Relaxed structures from a DFT study of an O vacancy near the interface of amorphous SiO2 on amorphous InGaZnO4 (model 2)

They can include metastable forms and reference structures, such as a clean host or a free molecule. Learned potentials proposed many of the starting structures, and made any amorphous part.

A reaction's end (Ga20H2In20O149Si35Zn20), relaxed in r2SCAN:
246
Lattice="11 0 0 0 11 0 0 0 26.7144" pbc="T T T"
In 8.448 5.807 0.083
In 0.046 9.045 0.051
O 3.565 9.08 0.133
Zn 9.067 1.171 0.232
O 7.036 1.467 0.168
O 7.28 3.974 0.532
Zn 10.774 3.523 0.598
O 6.742 6.928 0.722
O 6.858 9.506 0.894
Zn 5.952 0.192 1.006
O 9.796 10.556 0.983
Ga 2.586 10.538 1.096
Zn 2.72 7.591 1.241
O 9.777 7.813 1.269
Zn 2.391 2.554 1.73
O 4.009 6.259 1.681
O 4.271 0.066 1.791
O 9.588 2.43 1.787
O 1.491 9.19 1.812
O 1.063 4.087 1.999
O 9.122 5.343 2.091
O 1.665 0.854 2.157
Zn 10.756 6.576 2.34
In 8.544 9.239 2.25
Zn 10.608 0.734 2.44
In 7.936 3.462 2.577
In 5.773 6.672 2.583
O 1.535 6.849 2.935
O 3.567 3.33 2.97
In 2.88 5.255 3.164
O 6.642 2.011 3.322
O 7.522 7.658 3.435
Ga 4.605 10.276 3.458
O 8.976 10.829 3.527
O 6.802 5.086 3.646
Ga 1.686 8.605 3.64
O 3.595 8.758 3.689
O 6.408 10.208 3.749
In 0.081 3.614 3.763
Ga 8.541 6.002 3.838
Zn 4.865 2.394 4.005
O 0.184 1.649 4.232
Zn 1.951 0.842 4.268
Ga 7.406 0.695 4.404
O 9.188 4.103 4.416
O 4.491 6.264 4.41
O 10.118 6.772 4.407
O 3.902 0.629 4.495
O 0.958 10.024 4.618
O 1.583 4.649 5.036
Zn 10.109 0.109 5.139
Zn 6.946 8.7 5.093
Ga 5.786 5.17 5.339
Ga 3.778 7.717 5.448
O 1.864 7.8 5.529
O 8.666 1.398 5.619
O 4.633 3.646 5.571
O 5.079 9.022 5.955
Ga 2.818 3.614 6.056
In 0.316 6.341 6.07
O 6.74 6.792 6.102
O 8.36 9.597 6.09
O 6.199 0.987 6.211
O 2.335 1.826 6.196
In 9.068 3.298 6.44
In 4.359 0.05 6.507
O 7.07 4.278 6.453
Ga 1.125 9.503 6.466
O 0.006 0.001 6.911
O 4.11 6.653 7.02
O 9.579 5.367 7.124
Zn 7.883 0.397 7.239
Ga 0.876 1.556 7.344
Zn 6.162 2.711 7.264
Ga 7.78 5.874 7.346
O 2.733 9.885 7.263
O 10.909 8.337 7.449
O 10.891 3.101 7.531
Zn 5.643 7.794 7.487
Ga 9.098 8.867 7.574
O 2.921 4.051 7.829
O 1.259 6.143 8.007
O 8.034 2.247 8.084
Ga 3.082 5.866 8.285
O 8.236 7.483 8.44
O 4.462 0.621 8.595
Zn 0.01 4.712 8.749
Zn 3.4 2.449 8.8
O 8.397 10.168 8.763
O 1.714 1.359 8.979
O 5.49 3.034 9.057
O 7.101 5.388 9.062
O 5.431 8.758 9.06
Ga 0.665 7.711 9.211
In 3.545 9.741 9.19
O 2.578 7.812 9.617
Ga 8.497 2.544 9.797
Ga 5.633 4.644 9.926
O 4.055 5.656 9.882
Ga 8.679 6.074 9.909
O 10.513 6.412 9.901
Zn 9.845 10.542 10.036
O 9.959 1.466 10.133
In 7.133 8.928 10.204
O 0.368 9.358 10.177
Ga 0.723 1.97 10.348
O 9.138 4.199 10.367
In 5.203 1.312 10.515
O 0.921 3.822 10.701
O 3.62 2.708 10.778
O 7.305 1.994 11.13
Ga 3.555 7.131 11.133
O 3.436 10.672 11.075
O 7.989 7.15 11.243
O 6.057 10.515 11.337
Ga 2.647 4.042 11.505
O 8.715 9.74 11.52
O 5.966 4.728 11.756
O 5.209 7.771 11.828
In 1.497 10.185 11.817
Zn 10.31 3.94 11.882
O 0.933 1.198 11.966
O 2.691 5.824 12.179
In 9.782 8.08 12.444
O 2.652 8.446 12.424
In 7.615 0.313 12.474
H 10.07 5.688 12.616
In 4.473 9.617 12.642
Zn 6.866 3.31 12.687
In 6.631 6.437 12.746
H 9.423 5.306 12.819
Zn 1.201 7.196 13.051
O 2.589 3.526 13.275
O 6.107 1.722 13.416
O 0.113 9.623 13.361
O 10.303 3.129 13.663
O 8.025 4.375 13.81
In 1.209 2.035 13.861
O 8.17 7.375 13.89
O 2.06 0.089 14.12
O 8.449 0.072 14.245
In 3.302 5.179 14.226
O 5.219 10.496 14.291
O 5.182 6.231 14.387
Si 5.401 1.032 14.719
Si 0.869 10.182 14.689
Si 9.186 3.716 14.753
O 1.975 6.598 14.96
O 4.019 1.814 15.069
O 10.781 0.07 15.5
Si 8.087 7.79 15.461
O 3.912 8.269 15.497
Si 9.225 10.581 15.532
O 8.543 2.585 15.709
O 1.61 2.845 15.688
Si 5.194 7.301 15.653
O 6.524 8.187 15.698
O 1.359 9.023 15.688
O 9.156 8.965 15.698
O 9.929 4.773 15.773
Si 2.398 7.844 15.939
O 6.282 1.242 16.064
Si 3.115 2.623 16.119
O 3.865 4.156 16.189
O 8.372 6.642 16.549
Si 7.73 1.567 16.683
O 8.58 0.215 16.865
O 4.983 6.401 16.98
Si 9.422 5.552 17.115
Si 4.764 4.864 17.396
O 6.187 4.163 17.533
O 2.44 7.546 17.518
O 3.143 1.975 17.581
O 10.54 6.286 18.04
O 8.681 4.564 18.145
O 7.609 2.16 18.181
O 0.749 0.831 18.386
Si 7.383 3.707 18.537
Si 2.039 1.802 18.741
O 3.963 4.711 18.77
Si 2.544 7.939 19.083
O 1.447 3.226 19.22
O 9.91 9.8 19.245
O 2.961 9.474 19.367
Si 10.876 0.09 19.55
Si 10.836 6.578 19.626
O 1.129 7.536 19.731
O 3.663 7.063 19.827
O 2.937 1.097 19.893
O 7.063 3.905 20.088
Si 3.837 5.511 20.182
O 9.94 1.167 20.343
O 0.078 5.156 20.389
O 9.683 7.449 20.382
Si 2.592 10.624 20.461
Si 1.244 4.042 20.604
Si 9.316 9.018 20.581
O 0.996 10.569 20.615
O 2.601 4.851 20.971
O 5.169 5.44 21.046
O 7.728 9.088 20.956
Si 6.41 4.503 21.437
Si 9.433 0.615 21.791
O 1 2.927 21.758
O 9.86 10.001 21.817
O 7.812 0.569 21.913
O 3.261 10.492 21.897
O 7.438 5.416 22.242
Si 7.285 10.04 22.227
O 5.832 3.259 22.28
O 5.697 9.895 22.331
O 10.094 1.541 22.933
Si 4.42 10.611 22.995
Si 0.515 2.299 23.163
O 8.844 7.41 23.346
O 4.869 1.102 23.411
O 9.704 5.011 23.394
Si 8.325 5.872 23.509
Si 5.303 2.63 23.645
O 7.899 9.747 23.708
O 1.434 1.242 24.011
O 3.959 3.373 24.216
O 0.542 3.5 24.231
O 1.01 6.025 24.292
O 3.868 9.887 24.319
Si 8.917 8.666 24.369
Si 10.846 4.915 24.504
O 6.472 2.821 24.765
O 3.294 7.33 24.834
O 10.36 9.158 24.824
O 7.621 5.625 24.913
Si 2.112 6.384 25.419
O 5.634 8.389 25.437
Si 4.041 8.676 25.362
Si 1.242 1.28 25.641
Si 3.492 3.532 25.751
O 8.205 8.184 25.777
O 10.288 4.93 26.048
O 2.782 4.965 25.964
O 10.82 1.844 26.177
O 2.412 2.365 26.269
O 1.569 10.822 26.253
Si 6.405 2.922 26.386
Si 6.785 8.279 26.535
O 1.353 7.174 26.606
O 4.797 3.185 26.695

A reaction's end (Ga20H2In20O149Si35Zn20), relaxed in r2SCAN:
246
Lattice="11 0 0 0 11 0 0 0 26.7144" pbc="T T T"
In 0.016 9.019 0.037
O 6.985 1.444 0.117
In 8.419 5.794 0.081
O 3.534 9.045 0.134
Zn 9.021 1.127 0.19
O 7.238 3.958 0.521
Zn 10.712 3.491 0.619
O 6.731 6.922 0.738
O 6.817 9.493 0.896
Zn 5.909 0.182 0.984
O 9.756 10.519 0.956
Ga 2.556 10.515 1.079
Zn 2.693 7.558 1.237
O 9.753 7.768 1.246
O 9.51 2.364 1.738
Zn 2.337 2.569 1.719
O 3.994 6.237 1.692
O 4.236 0.037 1.779
O 1.448 9.178 1.796
O 0.99 4.073 2.026
O 1.624 0.849 2.111
O 9.075 5.314 2.065
In 8.523 9.19 2.234
Zn 10.749 6.51 2.295
Zn 10.56 0.724 2.405
In 7.902 3.432 2.551
In 5.756 6.655 2.593
O 1.522 6.833 2.914
O 3.524 3.323 2.966
In 2.877 5.255 3.201
O 6.592 1.988 3.303
O 7.494 7.636 3.461
Ga 4.562 10.262 3.455
O 8.955 10.784 3.505
Ga 1.626 8.59 3.616
O 6.772 5.07 3.67
O 3.531 8.759 3.692
O 6.362 10.172 3.743
Ga 8.523 5.968 3.814
In 0.103 3.616 3.855
Zn 4.828 2.407 4.014
Zn 1.922 0.802 4.18
O 0.181 1.624 4.212
Ga 7.372 0.648 4.339
O 9.142 4.041 4.336
O 10.115 6.734 4.332
O 4.478 6.282 4.427
O 3.843 0.638 4.454
O 0.911 10.014 4.6
Zn 10.096 0.11 5.123
O 1.595 4.666 5.061
Zn 6.876 8.673 5.117
Ga 5.764 5.178 5.368
Ga 3.725 7.739 5.441
O 1.796 7.799 5.523
O 8.596 1.315 5.578
O 4.59 3.667 5.59
O 5.019 9.038 5.956
Ga 2.794 3.631 6.132
In 0.253 6.39 6.062
O 8.303 9.538 6.116
O 6.126 0.984 6.22
O 6.678 6.758 6.208
O 2.438 1.802 6.329
In 8.961 3.231 6.331
In 4.244 0.141 6.501
O 7.035 4.255 6.474
Ga 1.086 9.499 6.454
O 9.557 5.324 6.905
O 10.983 10.99 6.913
O 3.955 6.694 7.022
O 10.913 3.025 7.101
Zn 7.805 0.34 7.216
Zn 6.116 2.687 7.266
O 2.678 9.909 7.258
Ga 0.89 1.507 7.368
Ga 7.792 5.814 7.409
Zn 5.541 7.765 7.487
O 10.893 8.349 7.457
Ga 9.059 8.805 7.586
O 2.765 4.153 7.888
O 8.011 2.199 8.056
O 1.04 6.139 8.173
Zn 10.965 4.508 8.345
Ga 2.946 5.987 8.358
O 8.421 7.319 8.445
O 4.354 0.667 8.596
O 8.356 10.11 8.763
Zn 3.287 2.543 8.869
O 5.381 3.096 9.006
O 5.417 8.773 9.038
O 1.54 1.599 9.097
O 7.177 5.309 9.159
In 3.539 9.73 9.158
Ga 0.654 7.822 9.258
O 2.571 7.774 9.533
Ga 8.561 2.738 9.704
O 9.559 4.326 9.654
O 4.14 5.773 9.81
Ga 5.634 4.674 9.933
Zn 9.842 10.633 9.932
Ga 8.79 6.082 10.009
O 0.483 9.602 10.032
O 9.881 1.539 10.196
In 7.037 9.041 10.265
In 5.235 1.387 10.42
O 10.455 7.065 10.474
Ga 0.58 2.104 10.564
O 3.643 2.692 10.844
O 3.495 10.629 11.044
O 7.339 2.272 11.073
O 0.947 3.86 11.079
Ga 3.708 7.103 11.122
O 7.879 7.298 11.167
O 6.111 10.698 11.3
O 8.757 9.887 11.5
Ga 2.704 3.938 11.709
In 1.566 10.182 11.717
O 5.903 4.795 11.77
H 9.038 5.314 11.795
O 5.297 7.89 11.87
O 0.852 1.141 12.112
Zn 10.531 4.794 12.057
In 9.65 8.12 12.197
O 2.685 8.297 12.238
O 2.99 5.716 12.251
In 7.69 0.537 12.367
Zn 6.889 3.438 12.71
In 4.405 9.668 12.727
In 6.747 6.445 12.753
H 0.121 6.228 12.99
Zn 1.512 7.041 13.145
O 0.297 9.013 13.296
O 6.205 1.833 13.484
O 2.632 3.434 13.481
O 10.284 3.515 13.682
O 7.882 4.686 13.845
O 8.38 7.456 13.824
O 2.404 10.505 13.76
O 8.904 0.689 13.942
In 0.934 2.16 13.898
O 5.55 10.473 14.202
In 3.523 5.103 14.263
O 5.292 6.266 14.358
Si 1.122 9.86 14.471
Si 5.614 0.986 14.75
Si 9.118 4.062 14.707
O 0.15 0.07 14.988
O 2.212 6.539 15.061
O 4.165 1.567 15.211
Si 9.516 10.93 15.186
Si 8.251 8.032 15.345
O 9.1 9.386 15.322
O 8.432 2.929 15.619
O 6.656 8.167 15.635
O 4.068 8.266 15.628
O 1.645 2.486 15.747
Si 5.342 7.264 15.661
O 1.463 8.936 15.743
O 9.873 5.035 15.793
Si 2.558 7.796 16.046
O 6.579 1.12 16.061
Si 3.183 2.445 16.122
O 3.92 4.013 16.147
O 9.136 0.617 16.592
Si 7.976 1.741 16.591
O 8.768 7.17 16.592
O 5.184 6.24 16.912
Si 9.414 5.803 17.147
Si 4.717 4.772 17.407
O 2.574 7.533 17.625
O 3.204 1.988 17.66
O 5.972 3.905 17.851
O 8.349 4.939 17.995
O 7.911 2.289 18.108
O 10.589 6.21 18.179
O 0.779 0.814 18.392
Si 7.422 3.752 18.567
O 3.692 4.88 18.624
Si 2.051 1.803 18.771
O 1.43 3.218 19.247
Si 2.609 7.947 19.191
O 9.904 9.794 19.248
O 3.021 9.487 19.437
Si 10.885 0.079 19.547
Si 10.894 6.577 19.736
O 1.169 7.562 19.789
O 2.923 1.112 19.954
O 3.688 7.077 20.001
Si 3.842 5.485 20.129
O 7.363 3.808 20.171
O 9.952 1.163 20.333
O 0.169 5.174 20.52
O 9.725 7.454 20.455
Si 2.59 10.635 20.51
Si 9.324 9.019 20.6
O 0.992 10.539 20.614
Si 1.303 4.015 20.654
O 5.304 5.274 20.705
O 2.703 4.762 21.008
O 7.73 9.082 20.951
Si 6.492 4.439 21.383
Si 9.42 0.623 21.778
O 1.037 2.885 21.78
O 9.853 10.013 21.826
O 7.797 0.57 21.883
O 3.224 10.505 21.959
O 5.813 3.257 22.243
Si 7.269 10.042 22.21
O 7.357 5.447 22.264
O 5.678 9.9 22.305
O 10.067 1.553 22.923
Si 4.421 10.614 23.015
Si 0.498 2.283 23.172
O 8.805 7.412 23.348
O 4.886 1.103 23.414
O 9.64 4.998 23.407
Si 8.274 5.881 23.52
Si 5.291 2.642 23.621
O 7.874 9.757 23.696
O 1.407 1.222 24.014
O 3.932 3.365 24.186
O 0.507 3.493 24.225
O 0.955 6.017 24.284
O 3.894 9.895 24.35
Si 8.885 8.672 24.366
Si 10.797 4.899 24.504
O 6.457 2.857 24.738
O 3.24 7.335 24.803
O 10.334 9.152 24.811
O 7.571 5.645 24.924
Si 2.072 6.374 25.398
O 5.599 8.33 25.442
Si 4.015 8.653 25.363
Si 1.214 1.262 25.641
Si 3.459 3.521 25.723
O 8.172 8.203 25.775
O 2.758 4.96 25.931
O 10.252 4.903 26.051
O 10.789 1.82 26.168
O 1.55 10.799 26.235
O 2.377 2.362 26.255
Si 6.371 2.913 26.361
Si 6.754 8.265 26.539
O 1.324 7.151 26.6
O 4.763 3.169 26.665

A reaction's end (Ga20H2In20O149Si35Zn20), relaxed in r2SCAN:
246
Lattice="11 0 0 0 11 0 0 0 26.7144" pbc="T T T"
O 6.983 1.436 0.149
In 8.382 5.774 0.083
In 10.998 9.032 0.082
Zn 9.022 1.153 0.237
O 3.523 9.061 0.155
O 7.247 3.937 0.521
Zn 10.714 3.517 0.622
O 6.696 6.904 0.74
O 6.803 9.482 0.917
Zn 5.901 0.172 1.007
O 9.745 10.544 1
Ga 2.544 10.525 1.117
Zn 2.666 7.569 1.249
O 9.736 7.812 1.31
Zn 2.345 2.555 1.728
O 3.956 6.243 1.694
O 4.229 0.048 1.808
O 9.529 2.403 1.789
O 1.444 9.178 1.823
O 1.007 4.076 2.022
O 9.063 5.326 2.087
O 1.621 0.852 2.166
In 8.492 9.226 2.278
Zn 10.704 6.546 2.354
Zn 10.558 0.728 2.454
In 7.883 3.433 2.582
In 5.718 6.663 2.597
O 1.484 6.833 2.947
O 3.533 3.33 2.957
In 2.836 5.245 3.194
O 6.593 1.993 3.357
O 7.464 7.639 3.463
Ga 4.556 10.261 3.478
O 8.931 10.817 3.548
O 6.743 5.065 3.643
Ga 1.62 8.588 3.648
O 3.526 8.754 3.715
In 0.055 3.609 3.806
Ga 8.484 5.979 3.833
O 6.356 10.185 3.767
Zn 4.808 2.395 4.018
Zn 1.909 0.828 4.271
O 0.154 1.637 4.255
Ga 7.351 0.665 4.434
O 9.133 4.063 4.395
O 4.435 6.261 4.419
O 10.064 6.728 4.418
O 3.849 0.629 4.497
O 0.908 10.013 4.627
O 1.54 4.638 5.079
Zn 6.874 8.679 5.126
Zn 10.078 0.095 5.16
Ga 5.721 5.144 5.334
Ga 3.711 7.716 5.459
O 1.784 7.779 5.549
O 4.557 3.643 5.593
O 8.618 1.34 5.653
O 5.018 9.015 5.976
Ga 2.758 3.613 6.141
In 0.242 6.333 6.112
O 6.645 6.74 6.135
O 8.298 9.568 6.111
O 6.161 0.966 6.236
O 2.359 1.793 6.299
In 9.015 3.244 6.404
O 7.031 4.231 6.407
In 4.283 0.083 6.519
Ga 1.081 9.481 6.474
O 10.973 10.97 6.941
O 3.965 6.662 7.026
O 9.541 5.306 7.099
Zn 7.845 0.392 7.296
Zn 6.137 2.692 7.257
Ga 7.733 5.8 7.326
O 2.68 9.886 7.273
Ga 0.876 1.485 7.426
O 10.877 3.021 7.389
O 10.861 8.315 7.447
Zn 5.551 7.737 7.495
Ga 9.045 8.842 7.585
O 2.798 4.109 7.9
O 8.032 2.276 8.133
O 1.044 6.086 8.172
Ga 2.951 5.949 8.36
O 8.239 7.39 8.381
O 4.412 0.605 8.597
Zn 10.944 4.513 8.635
O 8.358 10.126 8.793
Zn 3.323 2.492 8.871
O 5.383 3.066 8.987
O 1.633 1.46 9.108
O 7.168 5.253 9.063
O 5.42 8.708 9.07
Ga 0.648 7.8 9.224
In 3.548 9.692 9.175
O 2.556 7.735 9.52
Ga 8.599 2.719 9.81
O 4.145 5.753 9.809
Ga 8.699 6.147 9.833
Ga 5.63 4.647 9.902
O 0.456 9.545 10.032
Zn 9.814 10.581 10.034
O 9.503 4.393 10.122
O 9.941 1.509 10.176
O 10.367 6.989 10.297
In 7.046 8.954 10.296
In 5.305 1.34 10.406
Ga 0.659 2.025 10.542
O 3.695 2.594 10.849
O 1.047 3.827 10.903
O 7.347 2.156 11.089
Ga 3.66 7.07 11.134
O 3.475 10.539 11.069
O 7.881 7.122 11.191
O 6.101 10.62 11.299
O 8.735 9.715 11.543
Ga 2.77 3.871 11.671
O 5.897 4.736 11.73
In 1.541 10.091 11.724
O 5.255 7.853 11.901
Zn 10.794 4.977 11.978
O 0.899 1.091 12.101
O 2.981 5.647 12.227
In 9.694 7.904 12.253
O 2.6 8.201 12.252
In 7.637 0.394 12.436
Zn 6.916 3.388 12.65
In 6.667 6.408 12.764
In 4.35 9.616 12.785
Zn 1.269 6.903 13.001
O 0.258 9.069 13.302
O 2.617 3.385 13.446
O 6.192 1.833 13.476
O 8.048 4.748 13.52
O 10.393 3.627 13.62
O 9.024 0.801 13.813
O 8.23 7.507 13.845
O 2.445 10.437 13.786
In 0.911 2.141 13.859
O 5.612 10.47 14.176
In 3.421 5.09 14.259
O 5.264 6.178 14.398
Si 1.124 9.841 14.475
Si 9.159 4.157 14.568
Si 5.624 0.986 14.745
O 0.168 0.068 14.982
O 2.086 6.516 14.992
Si 9.526 0.018 15.106
O 4.167 1.511 15.234
O 8.89 9.552 15.247
Si 8.15 8.134 15.338
O 8.347 3.049 15.424
O 3.99 8.192 15.574
O 1.63 2.405 15.711
O 9.771 5.143 15.728
Si 5.276 7.208 15.681
O 6.569 8.137 15.724
O 1.404 8.917 15.761
O 6.622 1.17 16.029
Si 2.472 7.741 16.001
Si 3.158 2.391 16.115
O 3.864 3.971 16.134
O 9.203 0.799 16.476
Si 8.007 1.879 16.48
O 8.835 7.35 16.561
H 1.165 4.452 16.725
O 5.088 6.205 16.943
Si 9.327 5.914 17.092
H 1.395 4.952 17.22
Si 4.638 4.723 17.408
O 2.516 7.465 17.584
O 3.161 1.958 17.66
O 5.898 3.853 17.837
O 8.155 5.117 17.874
O 8.001 2.456 17.988
O 10.47 6.202 18.196
O 0.749 0.78 18.414
Si 7.378 3.848 18.499
O 3.639 4.813 18.648
Si 2.027 1.762 18.788
Si 2.56 7.9 19.147
O 1.409 3.167 19.288
O 9.866 9.776 19.281
O 2.968 9.442 19.397
Si 10.861 0.052 19.575
Si 10.837 6.551 19.74
O 1.124 7.518 19.757
O 2.911 1.056 19.953
O 3.647 7.044 19.963
O 7.351 3.88 20.109
Si 3.799 5.457 20.136
O 9.939 1.142 20.368
O 0.124 5.141 20.506
O 9.702 7.437 20.5
Si 2.569 10.577 20.499
Si 9.301 9.001 20.639
O 0.972 10.498 20.629
Si 1.266 3.993 20.671
O 5.258 5.262 20.729
O 2.656 4.757 21.029
O 7.71 9.063 20.996
Si 6.489 4.455 21.363
Si 9.404 0.607 21.813
O 1.004 2.878 21.811
O 7.782 0.554 21.917
O 9.837 9.997 21.862
O 3.218 10.427 21.942
O 5.858 3.256 22.241
O 7.359 5.466 22.241
Si 7.256 10.027 22.253
O 5.668 9.878 22.35
O 10.044 1.541 22.959
Si 4.395 10.604 23.013
Si 0.471 2.279 23.204
O 4.838 1.116 23.352
O 9.629 4.998 23.409
O 8.801 7.409 23.374
Si 8.26 5.878 23.517
Si 5.293 2.635 23.604
O 7.863 9.75 23.74
O 1.389 1.222 24.042
O 3.947 3.376 24.185
O 0.483 3.494 24.252
O 0.943 6.021 24.294
Si 8.876 8.662 24.401
O 3.873 9.925 24.373
Si 10.782 4.908 24.513
O 6.451 2.801 24.74
O 3.222 7.359 24.818
O 7.544 5.623 24.913
O 10.319 9.152 24.854
Si 2.061 6.386 25.408
Si 3.999 8.675 25.381
O 5.585 8.351 25.457
Si 1.209 1.272 25.67
Si 3.464 3.531 25.72
O 8.161 8.17 25.803
O 2.758 4.968 25.924
O 10.228 4.921 26.059
O 10.787 1.836 26.203
O 2.382 2.371 26.262
O 1.537 10.813 26.275
Si 6.369 2.896 26.363
O 1.306 7.155 26.612
Si 6.736 8.257 26.557
O 4.766 3.178 26.665

A reaction's end (Ga20H2In20O149Si35Zn20), relaxed in r2SCAN:
246
Lattice="11 0 0 0 11 0 0 0 26.7144" pbc="T T T"
In 10.992 9.056 0.047
In 8.406 5.803 0.078
O 6.993 1.469 0.178
O 3.525 9.068 0.154
Zn 9.026 1.185 0.253
O 7.245 3.973 0.536
Zn 10.741 3.532 0.602
O 6.709 6.922 0.721
O 6.81 9.503 0.889
Zn 5.901 0.183 0.992
O 9.75 10.567 0.993
Ga 2.542 10.532 1.112
Zn 2.661 7.578 1.238
O 9.725 7.829 1.258
Zn 2.375 2.542 1.737
O 3.961 6.251 1.656
O 4.224 0.086 1.788
O 9.557 2.44 1.803
O 1.431 9.19 1.807
O 1.043 4.078 1.993
O 9.088 5.35 2.074
O 1.623 0.855 2.172
Zn 10.718 6.594 2.314
In 8.499 9.257 2.256
Zn 10.571 0.735 2.459
In 7.898 3.471 2.585
In 5.722 6.678 2.566
O 3.566 3.342 2.942
O 1.496 6.849 2.933
In 2.847 5.249 3.154
O 6.61 2.041 3.368
O 7.469 7.679 3.419
Ga 4.565 10.307 3.461
O 8.935 10.852 3.538
O 6.764 5.102 3.635
Ga 1.637 8.623 3.629
In 0.045 3.608 3.748
O 3.549 8.789 3.663
O 6.368 10.241 3.74
Ga 8.492 6.021 3.812
Zn 4.828 2.43 4.032
Zn 1.907 0.855 4.296
O 0.15 1.655 4.259
O 10.064 6.823 4.343
Ga 7.367 0.711 4.431
O 9.157 4.114 4.396
O 4.463 6.288 4.371
O 3.855 0.659 4.503
O 0.901 10.042 4.616
O 1.557 4.639 5.024
Zn 6.914 8.727 5.076
Zn 10.063 0.111 5.164
Ga 5.742 5.201 5.339
Ga 3.745 7.746 5.405
O 1.829 7.832 5.489
O 4.573 3.686 5.594
O 8.629 1.401 5.662
O 5.042 9.051 5.927
In 0.294 6.361 5.951
Ga 2.768 3.64 6.127
O 6.73 6.799 6.083
O 8.323 9.62 6.081
O 6.169 1.01 6.234
O 2.324 1.835 6.283
In 9.03 3.303 6.43
O 7.047 4.293 6.419
In 4.31 0.083 6.512
Ga 1.07 9.509 6.46
O 10.97 0.009 6.937
O 4.087 6.647 6.938
O 9.583 5.369 7.004
Zn 6.147 2.751 7.238
O 2.686 9.881 7.243
Zn 7.849 0.451 7.297
Ga 7.804 5.888 7.322
Ga 0.853 1.533 7.427
Zn 5.62 7.786 7.429
O 10.84 8.353 7.425
O 10.866 3.085 7.505
Ga 9.018 8.865 7.572
O 1.244 6.177 7.846
O 2.834 4.101 7.905
O 8.037 2.314 8.177
Ga 3.062 5.964 8.273
O 8.204 7.454 8.421
Zn 0.044 4.723 8.516
O 4.404 0.603 8.585
O 8.289 10.155 8.767
Zn 3.303 2.468 8.863
O 5.394 3.092 8.981
O 7.257 5.224 9.026
O 5.364 8.723 9.005
O 1.656 1.338 9.078
Ga 0.602 7.645 9.122
In 3.501 9.686 9.151
O 2.505 7.697 9.534
O 4.245 5.817 9.732
O 10.527 6.232 9.746
Ga 8.573 2.629 9.9
Ga 5.69 4.675 9.87
Ga 8.697 5.989 9.967
Zn 9.723 10.56 10.026
O 9.964 1.447 10.132
In 6.971 8.939 10.231
O 0.144 9.22 10.196
In 5.341 1.366 10.338
Ga 0.703 1.861 10.536
O 9.122 4.231 10.712
O 3.675 2.515 10.838
O 1.034 3.648 10.914
O 3.26 10.422 11.044
O 7.29 2.007 11.136
Ga 3.635 7.015 11.117
O 7.911 7.16 11.179
O 5.905 10.572 11.277
O 8.528 9.838 11.532
Ga 2.745 3.778 11.689
O 6.009 4.73 11.688
In 1.405 9.882 11.759
H 10.689 7.097 11.925
O 5.229 7.84 11.868
Zn 10.571 4.404 12.028
O 0.826 0.92 12.117
O 3.122 5.529 12.18
O 2.556 8.081 12.299
In 9.479 8.225 12.37
In 7.367 0.321 12.576
Zn 7.03 3.385 12.616
In 4.298 9.622 12.711
In 6.65 6.405 12.753
H 0.468 5.442 13.069
Zn 1.228 6.915 13.122
O 2.594 3.33 13.47
O 0.291 8.929 13.511
O 6.177 1.939 13.587
O 8.098 4.697 13.639
O 10.26 3.249 13.71
O 2.43 10.406 13.822
O 8.859 0.488 13.912
In 0.968 1.978 13.896
O 8.13 7.564 13.878
O 5.604 10.531 14.076
In 3.39 5.083 14.247
O 5.261 6.205 14.4
Si 1.153 9.819 14.594
Si 9.14 3.968 14.67
Si 5.576 1.011 14.779
O 0.141 0.036 15.033
O 2.107 6.51 15.097
Si 9.497 10.873 15.218
O 4.108 1.487 15.259
Si 8.137 8.033 15.437
O 9.059 9.344 15.489
O 8.251 2.946 15.556
O 4.01 8.204 15.621
Si 5.286 7.211 15.704
O 1.607 2.433 15.752
O 9.89 4.909 15.792
O 6.564 8.168 15.81
O 1.472 8.951 15.908
O 6.542 1.045 16.093
Si 3.136 2.411 16.145
O 3.866 3.976 16.148
Si 2.514 7.739 16.092
O 8.719 7.041 16.541
O 9.141 0.682 16.561
Si 7.925 1.739 16.572
O 5.119 6.192 16.951
Si 9.402 5.71 17.123
Si 4.659 4.719 17.424
O 3.167 1.969 17.686
O 2.589 7.44 17.664
O 5.927 3.863 17.857
O 8.327 4.878 17.986
O 7.875 2.261 18.096
O 10.558 6.163 18.161
O 0.743 0.774 18.4
Si 7.38 3.716 18.568
O 3.649 4.822 18.655
Si 2.009 1.767 18.787
Si 2.581 7.895 19.218
O 1.379 3.179 19.26
O 9.854 9.769 19.252
O 3.001 9.435 19.46
Si 10.851 0.04 19.556
Si 10.851 6.543 19.72
O 1.118 7.537 19.778
O 2.88 1.07 19.965
O 3.633 7.022 20.058
O 7.334 3.784 20.172
Si 3.801 5.429 20.159
O 9.934 1.131 20.352
O 9.676 7.419 20.434
O 0.132 5.147 20.515
Si 2.556 10.59 20.52
Si 9.28 8.985 20.602
O 0.958 10.481 20.613
Si 1.255 3.979 20.663
O 5.265 5.227 20.731
O 2.662 4.703 21.034
O 7.688 9.052 20.962
Si 6.481 4.422 21.393
Si 9.393 0.589 21.791
O 0.978 2.852 21.787
O 9.817 9.975 21.831
O 7.77 0.545 21.881
O 3.185 10.485 21.975
O 7.35 5.451 22.249
Si 7.232 10.022 22.215
O 5.835 3.24 22.276
O 5.641 9.89 22.314
O 10.034 1.511 22.947
Si 4.387 10.61 23.024
Si 0.457 2.261 23.189
O 8.802 7.413 23.347
O 4.856 1.101 23.416
O 9.634 5.004 23.39
Si 8.265 5.881 23.509
Si 5.288 2.629 23.644
O 7.838 9.744 23.702
O 1.38 1.217 24.037
O 3.938 3.372 24.206
O 0.474 3.486 24.228
O 0.953 6.014 24.28
Si 8.869 8.674 24.366
O 3.861 9.907 24.368
Si 10.786 4.906 24.493
O 6.45 2.823 24.769
O 3.227 7.345 24.827
O 10.309 9.178 24.819
O 7.564 5.635 24.913
Si 2.055 6.382 25.408
O 5.584 8.353 25.445
Si 3.998 8.668 25.382
Si 1.204 1.275 25.664
Si 3.457 3.532 25.739
O 8.161 8.19 25.772
O 2.738 4.963 25.938
O 10.238 4.924 26.04
O 10.785 1.846 26.197
O 2.382 2.361 26.265
O 1.527 10.815 26.271
Si 6.369 2.923 26.391
Si 6.743 8.272 26.536
O 1.294 7.166 26.599
O 4.761 3.192 26.686
